Relaxed structures from a DFT study of GeCl4 adsorbed on amorphous HfO2 with 6.7 OH per nm²

They can include metastable forms and reference structures, such as a clean host or a free molecule. Learned potentials proposed many of the starting structures, and made any amorphous part.

A slab (Cl4GeH14Hf28O63), relaxed in r2SCAN+rVV10 with the first 49 atoms held:
110
Lattice="11.0452 0 0 -0.3012 10.8186 0 0 0 34" pbc="T T F"
H 3.936 6.808 5
O 4.146 7.473 5.655
H 0.503 1.544 6.021
H 2.618 3.776 6.006
O 1.034 0.885 6.479
O 1.971 3.436 6.627
H 6.892 8.544 6.691
O 1.544 9.102 6.869
O 9.528 8.735 7.066
Hf 3.057 7.979 7.209
H 4.377 10.627 7.22
O 2.018 6.307 7.3
O 4.565 9.685 7.311
O 6.901 8.257 7.61
Hf -0.088 9.996 7.559
O 10.165 4.413 7.75
Hf 2.333 1.742 7.914
O 4.261 1.958 7.916
Hf 1.026 4.792 7.981
H 6.879 6.044 7.958
O 9.872 0.572 8.287
O 6.962 5.309 8.578
O 7.571 2.533 8.751
Hf 8.725 8.243 8.782
O 1.72 0.124 8.932
Hf 5.617 9.168 9.042
O 1.548 3.061 9.13
Hf 8.717 4.309 9.109
O 3.958 7.954 9.117
Hf 5.618 2.347 9.356
O 9.403 6.454 9.389
O 10.53 9.066 9.431
O 5.564 0.263 9.567
Hf 8.797 1.012 9.78
O 7.66 9.826 9.836
O 0.983 5.385 9.872
O 5.046 4.194 9.951
O 6.887 7.56 9.973
O 9.74 2.813 10.215
Hf 6.206 5.764 10.69
O 1.466 8.172 10.661
Hf 0.733 10.249 10.7
Hf -0.152 6.857 10.828
Hf 0.517 3.438 10.92
O 7.726 4.499 10.956
O 4.279 2.079 11.061
O 6.846 1.814 11.203
Hf 3.387 7.977 11.179
O 5.192 9.052 11.168
O 9.955 0.172 11.261
O 0.981 1.478 11.335
O 4.178 6.119 11.328
Hf 5.165 0.306 11.644
O 10.29 5.039 11.581
O 2.799 10.183 11.556
Hf 4.017 4.001 11.757
O 9.398 8.117 11.803
Hf 7.378 8.678 11.769
O 2.081 3.875 12.16
O 6.784 6.843 12.487
O 6.694 10.446 12.515
Hf 7.483 3.123 12.599
O 5.774 4.246 12.571
O 0.45 9.915 12.728
O 0.406 6.869 12.892
Hf 10.779 1.063 12.982
O -0.084 3.151 13.207
O 3.026 8.126 13.248
O 8.849 1.724 13.284
O 4.432 0.184 13.537
Hf 10.232 5.152 13.562
O 8.283 4.705 13.781
H 5.784 4.849 13.826
Hf 10.155 8.611 13.755
Hf 2.254 10.103 13.761
O 7.887 8.734 13.914
O 6.518 1.871 14.028
O 3.206 5.232 13.969
O 1.56 1.237 14.063
Hf 7.901 0.145 14.172
Hf 1.843 3.322 14.152
O 3.886 2.902 14.26
Hf 7.447 6.631 14.416
Hf 1.915 6.823 14.365
O 9.606 10.518 14.377
O 9.483 6.842 14.538
O 0.756 5.046 14.798
O 5.863 5.28 14.763
O 0.987 8.63 14.847
Hf 4.911 1.39 15.095
Hf 4.171 4.741 15.707
H 5.825 8.542 15.692
O 3.131 10.717 15.689
O 6.586 0.087 15.808
O 6.095 7.622 15.816
O 2.401 3.598 16.22
O 2.952 6.467 16.151
H 2.682 10.574 16.527
O 5.114 2.943 16.559
H 6.464 10.397 16.623
H 1.729 4.119 16.676
H 3.205 7.07 16.873
Cl 8.018 5.871 16.952
H 5.929 3.084 17.052
O 5.118 5.672 17.415
Ge 6.231 7.247 17.698
Cl 7.638 9.031 17.902
Cl 4.382 8.524 18.05
H 5.192 5.208 18.26
Cl 6.479 6.577 19.795

A slab (Cl4GeH14Hf28O63), relaxed in r2SCAN+rVV10 with the first 49 atoms held:
110
Lattice="11.0452 0 0 -0.3012 10.8186 0 0 0 34" pbc="T T F"
H 3.936 6.808 5
O 4.146 7.473 5.655
H 0.503 1.544 6.021
H 2.618 3.776 6.006
O 1.034 0.885 6.479
O 1.971 3.436 6.627
H 6.892 8.544 6.691
O 1.544 9.102 6.869
O 9.528 8.735 7.066
Hf 3.057 7.979 7.209
H 4.377 10.627 7.22
O 2.018 6.307 7.3
O 4.565 9.685 7.311
O 6.901 8.257 7.61
Hf -0.088 9.996 7.559
O 10.165 4.413 7.75
Hf 2.333 1.742 7.914
O 4.261 1.958 7.916
Hf 1.026 4.792 7.981
H 6.879 6.044 7.958
O 9.872 0.572 8.287
O 6.962 5.309 8.578
O 7.571 2.533 8.751
Hf 8.725 8.243 8.782
O 1.72 0.124 8.932
Hf 5.617 9.168 9.042
O 1.548 3.061 9.13
Hf 8.717 4.309 9.109
O 3.958 7.954 9.117
Hf 5.618 2.347 9.356
O 9.403 6.454 9.389
O 10.53 9.066 9.431
O 5.564 0.263 9.567
Hf 8.797 1.012 9.78
O 7.66 9.826 9.836
O 0.983 5.385 9.872
O 5.046 4.194 9.951
O 6.887 7.56 9.973
O 9.74 2.813 10.215
Hf 6.206 5.764 10.69
O 1.466 8.172 10.661
Hf 0.733 10.249 10.7
Hf -0.152 6.857 10.828
Hf 0.517 3.438 10.92
O 7.726 4.499 10.956
O 4.279 2.079 11.061
O 6.846 1.814 11.203
Hf 3.387 7.977 11.179
O 5.192 9.052 11.168
O 9.965 0.16 11.255
O 0.984 1.478 11.336
O 4.173 6.113 11.329
Hf 5.153 0.3 11.636
O 10.296 5.038 11.594
O 2.799 10.177 11.551
Hf 7.384 8.698 11.746
Hf 4.025 4.004 11.765
O 9.407 8.093 11.789
O 2.089 3.87 12.163
O 6.736 6.884 12.469
O 6.689 10.459 12.491
Hf 7.479 3.127 12.608
O 5.769 4.242 12.611
O 0.453 9.905 12.728
O 0.391 6.868 12.918
Hf 10.793 1.062 12.981
O 8.86 1.72 13.238
O -0.071 3.154 13.222
O 3.017 8.108 13.243
O 4.433 0.155 13.534
Hf 10.223 5.151 13.58
Hf 10.158 8.597 13.75
O 8.278 4.7 13.8
O 7.942 8.765 13.836
Hf 2.25 10.086 13.762
H 5.789 4.872 13.927
O 3.196 5.196 14.021
Hf 7.914 0.132 14.143
O 1.57 1.225 14.07
O 6.568 1.867 14.094
Hf 1.859 3.328 14.168
O 3.898 2.857 14.311
Hf 7.418 6.692 14.377
Hf 1.928 6.801 14.377
O 9.631 10.523 14.39
O 9.46 6.841 14.61
O 0.739 5.046 14.828
O 5.873 5.317 14.844
O 0.991 8.621 14.86
Hf 4.934 1.329 15.092
O 3.116 10.684 15.711
O 6.247 10.703 15.713
Hf 4.186 4.671 15.811
O 6.633 7.66 15.954
H 6.152 9.774 15.998
Cl 9.546 2.447 16.244
O 2.955 6.459 16.17
O 2.356 3.577 16.254
H 6.033 7.161 16.528
H 2.511 10.743 16.456
O 5.077 2.816 16.607
H 1.687 4.133 16.668
H 3.156 6.916 16.991
H 5.584 2.83 17.422
O 4.89 5.535 17.502
Cl 8.396 5.513 17.458
Ge 9.105 3.59 17.969
H 5.609 5.188 18.033
Cl 7.587 2.591 19.081
Cl 10.857 3.761 19.141

A slab (Cl4GeH14Hf28O63), relaxed in r2SCAN+rVV10 with the first 49 atoms held:
110
Lattice="11.0452 0 0 -0.3012 10.8186 0 0 0 34" pbc="T T F"
H 3.936 6.808 5
O 4.146 7.473 5.655
H 0.503 1.544 6.021
H 2.618 3.776 6.006
O 1.034 0.885 6.479
O 1.971 3.436 6.627
H 6.892 8.544 6.691
O 1.544 9.102 6.869
O 9.528 8.735 7.066
Hf 3.057 7.979 7.209
H 4.377 10.627 7.22
O 2.018 6.307 7.3
O 4.565 9.685 7.311
O 6.901 8.257 7.61
Hf -0.088 9.996 7.559
O 10.165 4.413 7.75
Hf 2.333 1.742 7.914
O 4.261 1.958 7.916
Hf 1.026 4.792 7.981
H 6.879 6.044 7.958
O 9.872 0.572 8.287
O 6.962 5.309 8.578
O 7.571 2.533 8.751
Hf 8.725 8.243 8.782
O 1.72 0.124 8.932
Hf 5.617 9.168 9.042
O 1.548 3.061 9.13
Hf 8.717 4.309 9.109
O 3.958 7.954 9.117
Hf 5.618 2.347 9.356
O 9.403 6.454 9.389
O 10.53 9.066 9.431
O 5.564 0.263 9.567
Hf 8.797 1.012 9.78
O 7.66 9.826 9.836
O 0.983 5.385 9.872
O 5.046 4.194 9.951
O 6.887 7.56 9.973
O 9.74 2.813 10.215
Hf 6.206 5.764 10.69
O 1.466 8.172 10.661
Hf 0.733 10.249 10.7
Hf -0.152 6.857 10.828
Hf 0.517 3.438 10.92
O 7.726 4.499 10.956
O 4.279 2.079 11.061
O 6.846 1.814 11.203
Hf 3.387 7.977 11.179
O 5.192 9.052 11.168
O 9.963 0.185 11.263
O 1 1.496 11.36
O 4.18 6.142 11.36
O 10.286 5.047 11.605
O 2.784 10.19 11.573
Hf 5.141 0.309 11.655
Hf 7.383 8.707 11.747
Hf 4.036 3.943 11.803
O 9.405 8.112 11.822
O 2.059 4.104 12.158
O 6.793 6.875 12.433
O 6.698 10.469 12.498
Hf 7.423 3.164 12.595
O 5.787 4.381 12.615
O 0.433 9.91 12.735
O 0.41 6.856 12.932
Hf 10.753 1.066 12.998
O -0.048 3.151 13.194
O 8.825 1.776 13.319
O 3.005 8.096 13.253
O 4.456 0.106 13.563
O 3.828 2.749 13.58
Hf 10.287 5.147 13.594
O 8.297 4.739 13.826
Hf 10.153 8.62 13.767
Hf 2.251 10.098 13.766
O 7.867 8.714 13.902
O 6.461 1.931 13.996
O 1.524 1.206 14.083
Hf 1.904 3.314 14.074
H 5.552 5.227 14.061
Hf 7.814 0.212 14.168
Hf 7.503 6.636 14.293
O 3.242 5.159 14.37
Hf 1.938 6.824 14.406
O 9.544 10.522 14.374
O 9.52 6.84 14.629
O 0.803 4.986 14.841
O 5.758 5.692 14.923
O 0.971 8.626 14.869
Hf 4.702 1.594 14.964
O 6.419 0.184 15.741
O 3.086 10.797 15.701
O 2.99 2.948 15.923
H 6.363 3.43 16.106
O 5.421 3.251 16.192
Hf 4.137 4.972 16.164
O 3.004 6.843 16.204
H 5.879 10.215 16.241
O 7.202 7.289 16.338
H 2.741 0.1 16.403
H 2.602 2.851 16.806
H 6.474 6.78 16.875
H 7.869 7.614 16.948
H 2.871 7.348 17.013
O 5.418 6.017 17.528
Cl 2.853 4.55 18.281
Ge 5.232 6.579 19.148
Cl 3.542 7.874 19.369
Cl 6.937 7.862 19.49
Cl 5.315 5.13 20.678
